Relaxed structures: Fm-3m Cu(100) on P-421c Pd4S(001)

4 cells of Cu(100) on 1 of Pd4S(001), with [01-1] along [100]; the film is strained by +1.7% and +1.7% in the plane and −2.6% along its normal. The learned potential PET-MAD placed the film on the substrate, for up to three pairs of terminations. DFT then relaxed up to 6 Å on each side of the interface, with the rest of the substrate held and the rest of the film rigid, and the same atoms of each slab alone.

The interface (Cu28Pd20S5), relaxed in r2SCAN+rVV10:
53
Lattice="5.1356 0 0 0 5.1356 0 0 0 38.4" pbc="T T F"
S 2.581 2.565 6.829
Pd 1.427 4.378 7.645
Pd 3.725 0.751 7.655
Pd 1.153 1.764 8.487
Pd 4.003 3.361 8.493
S 0.001 0.001 9.53
Pd 3.299 1.227 10.363
Pd 1.836 3.902 10.357
Pd 0.748 1.368 11.377
Pd 4.386 3.766 11.38
S 2.568 2.568 12.248
Pd 3.76 0.757 13.13
Pd 1.376 4.378 13.13
Pd 1.192 1.81 14.166
Pd 3.944 3.325 14.166
S 5.134 0.001 15.033
Pd 3.311 1.208 15.933
Pd 1.823 3.929 15.932
Pd 0.723 1.332 16.938
Pd 4.41 3.805 16.939
S 2.567 2.569 17.779
Pd 3.781 0.825 18.844
Pd 1.352 4.314 18.843
Pd 1.188 1.701 19.597
Pd 3.945 3.437 19.598
Cu 2.566 0 21.145
Cu 5.135 0.001 21.174
Cu 2.567 2.567 21.482
Cu 5.134 2.567 21.551
Cu 1.292 1.223 23.061
Cu 3.839 1.221 23.067
Cu 1.294 3.914 23.066
Cu 3.841 3.912 23.06
Cu 2.567 0 24.829
Cu 5.134 0 24.824
Cu 2.567 2.568 24.782
Cu 5.134 2.568 24.769
Cu 1.283 1.284 26.536
Cu 3.85 1.284 26.536
Cu 1.283 3.851 26.536
Cu 3.85 3.851 26.536
Cu 2.567 0 28.242
Cu 5.135 0 28.242
Cu 2.567 2.568 28.242
Cu 5.135 2.568 28.242
Cu 1.282 1.282 29.98
Cu 3.85 1.282 29.98
Cu 1.282 3.85 29.98
Cu 3.85 3.85 29.98
Cu 2.566 2.566 31.654
Cu 5.134 2.566 31.654
Cu 2.566 5.134 31.654
Cu 5.134 5.134 31.654

The strained slab of Fm-3m Cu(100) alone (Cu28), relaxed in r2SCAN+rVV10:
28
Lattice="5.1356 0 0 0 5.1356 0 0 0 24" pbc="T T F"
Cu 2.566 2.566 6.835
Cu 5.135 2.566 6.835
Cu 0 5.134 6.835
Cu 2.568 5.134 6.835
Cu 1.284 1.282 8.519
Cu 3.851 1.282 8.519
Cu 1.283 3.85 8.519
Cu 3.851 3.849 8.519
Cu 2.567 2.566 10.268
Cu 5.134 2.566 10.269
Cu 2.567 5.134 10.269
Cu 5.135 5.134 10.268
Cu 1.283 1.282 12.002
Cu 3.851 1.282 12.002
Cu 1.283 3.85 12.002
Cu 3.851 3.85 12.002
Cu 2.567 2.567 13.709
Cu 5.135 2.567 13.709
Cu 2.567 5.135 13.709
Cu 5.135 5.135 13.709
Cu 1.282 1.281 15.447
Cu 3.85 1.281 15.447
Cu 1.282 3.849 15.447
Cu 3.85 3.849 15.447
Cu 2.567 2.565 17.12
Cu 5.135 2.565 17.12
Cu 2.567 5.133 17.12
Cu 5.135 5.133 17.12

The interface (Cu28Pd20S5), relaxed in r2SCAN+rVV10:
53
Lattice="5.1356 0 0 0 5.1356 0 0 0 38.4" pbc="T T F"
Pd 1.194 1.847 6.83
Pd 3.968 3.285 6.842
S 0.015 0 7.45
Pd 3.381 1.124 8.369
Pd 1.77 3.993 8.381
Pd 0.793 1.371 9.475
Pd 4.358 3.753 9.485
S 2.569 2.567 10.348
Pd 3.763 0.766 11.215
Pd 1.383 4.374 11.217
Pd 1.192 1.81 12.248
Pd 3.944 3.325 12.248
S 0 0 13.13
Pd 3.325 1.192 14.012
Pd 1.81 3.944 14.012
Pd 4.38 3.769 15.048
Pd 0.756 1.364 15.053
S 2.57 2.565 15.89
Pd 3.741 0.789 16.816
Pd 1.395 4.336 16.818
Pd 1.169 1.744 17.86
Pd 3.969 3.382 17.85
S 0.008 5.124 18.762
Pd 3.449 1.356 19.551
Pd 1.714 3.769 19.554
Cu 0.017 2.56 21.198
Cu 0.015 5.128 21.19
Cu 2.584 2.562 21.52
Cu 2.583 5.13 21.453
Cu 3.927 1.265 23.046
Cu 1.241 3.857 23.046
Cu 1.249 1.27 23.065
Cu 3.92 3.853 23.065
Cu 0.017 2.561 24.815
Cu 2.584 2.561 24.764
Cu 0.017 5.129 24.823
Cu 2.584 5.129 24.776
Cu 1.301 1.277 26.525
Cu 3.868 1.277 26.525
Cu 1.301 3.845 26.525
Cu 3.868 3.845 26.525
Cu 0.017 2.562 28.232
Cu 2.585 2.562 28.232
Cu 0.017 5.13 28.232
Cu 2.585 5.13 28.232
Cu 1.3 1.276 29.97
Cu 3.868 1.276 29.97
Cu 1.3 3.844 29.97
Cu 3.868 3.844 29.97
Cu 0.017 2.56 31.644
Cu 2.584 2.56 31.644
Cu 0.017 5.128 31.644
Cu 2.584 5.128 31.644

The interface (Cu28Pd20S5), relaxed in r2SCAN+rVV10:
53
Lattice="5.1356 0 0 0 5.1356 0 0 0 38.4" pbc="T T F"
Pd 3.708 0.777 6.92
Pd 1.426 4.351 6.918
Pd 1.223 1.835 7.775
Pd 3.909 3.294 7.774
S 0 5.132 8.556
Pd 3.316 1.217 9.577
Pd 1.822 3.913 9.577
Pd 0.754 1.359 10.587
Pd 4.383 3.774 10.589
S 2.568 2.567 11.462
Pd 3.76 0.757 12.334
Pd 1.376 4.378 12.334
Pd 1.192 1.81 13.369
Pd 3.944 3.325 13.369
S 0 0 14.251
Pd 3.32 1.193 15.114
Pd 1.817 3.948 15.101
Pd 0.743 1.4 16.139
Pd 4.397 3.821 16.291
S 2.574 2.575 16.922
Pd 1.573 4.461 17.882
Pd 3.817 0.932 17.986
Pd 1.303 2.005 18.933
Pd 3.869 3.313 19.276
S 0.155 0.076 19.493
Cu 5.052 1.703 21.183
Cu 2.542 1.756 21.16
Cu 2.441 4.28 21.187
Cu 5.038 4.199 21.404
Cu 1.23 0.434 22.958
Cu 3.731 0.428 22.963
Cu 1.225 2.949 22.978
Cu 3.745 2.947 22.974
Cu 2.483 1.691 24.731
Cu 5.051 1.685 24.709
Cu 2.483 4.257 24.712
Cu 5.05 4.262 24.685
Cu 1.2 0.407 26.442
Cu 3.768 0.407 26.442
Cu 1.2 2.974 26.442
Cu 3.768 2.974 26.442
Cu 2.484 1.691 28.148
Cu 5.052 1.691 28.148
Cu 2.484 4.259 28.148
Cu 5.052 4.259 28.148
Cu 1.199 0.405 29.886
Cu 3.767 0.405 29.886
Cu 1.199 2.973 29.886
Cu 3.767 2.973 29.886
Cu 2.483 1.689 31.56
Cu 5.051 1.689 31.56
Cu 2.483 4.257 31.56
Cu 5.051 4.257 31.56
